Relaxed crystal structures

ScZrNi2 (Amm2), relaxed in r2SCAN:
{"group": "Amm2", "cell": {"a": 4.174, "b": 3.314, "c": 9.481}, "sites": [["Sc", "2a", 0, 0, 0.14], ["Ni", "2a", 0, 0, 0.4198], ["Zr", "2b", 0.5, 0, 0.861], ["Ni", "2b", 0.5, 0, 0.5794]]}

Sc2Ni2Pb (Cmmm), relaxed in r2SCAN:
{"group": "Cmmm", "cell": {"a": 3.926, "b": 13.597, "c": 3.359}, "sites": [["Sc", "4j", 0, 0.3557, 0.5], ["Ni", "4i", 0, 0.1978, 0], ["Pb", "2a", 0, 0, 0]]}

ScNi2Ge2 (I4/mmm), relaxed in r2SCAN:
{"group": "I4/mmm", "cell": {"a": 3.891, "c": 9.819}, "sites": [["Sc", "2a", 0, 0, 0], ["Ni", "4d", 0, 0.5, 0.25], ["Ge", "4e", 0, 0, 0.3769]]}

ScNi2Si3 (I4/mmm), relaxed in r2SCAN:
{"group": "I4/mmm", "cell": {"a": 3.774, "c": 23.645}, "sites": [["Sc", "4e", 0, 0, 0.3501], ["Ni", "4d", 0, 0.5, 0.25], ["Ni", "4e", 0, 0, 0.0995], ["Si", "4e", 0, 0, 0.1939], ["Si", "8g", 0, 0.5, 0.05]]}

Sc2Ni2Ga (Immm), relaxed in r2SCAN:
{"group": "Immm", "cell": {"a": 4.079, "b": 5.108, "c": 7.562}, "sites": [["Sc", "4j", 0.5, 0, 0.2971], ["Ni", "4h", 0, 0.2309, 0.5], ["Ga", "2a", 0, 0, 0]]}

Sc2Ni2Ge (Immm), relaxed in r2SCAN:
{"group": "Immm", "cell": {"a": 4.011, "b": 5.034, "c": 7.749}, "sites": [["Sc", "4i", 0, 0, 0.3009], ["Ni", "4g", 0, 0.2654, 0], ["Ge", "2b", 0, 0.5, 0.5]]}

ScNi4Si4 (P4/mmm), relaxed in r2SCAN:
{"group": "P4/mmm", "cell": {"a": 3.657, "c": 9.992}, "sites": [["Sc", "1a", 0, 0, 0], ["Ni", "4i", 0, 0.5, 0.2485], ["Si", "2h", 0.5, 0.5, 0.1166], ["Si", "2g", 0, 0, 0.3829]]}

ScNi2As2 (I4/mmm), relaxed in r2SCAN:
{"group": "I4/mmm", "cell": {"a": 3.886, "c": 9.877}, "sites": [["Sc", "2a", 0, 0, 0], ["Ni", "4d", 0, 0.5, 0.25], ["As", "4e", 0, 0, 0.376]]}
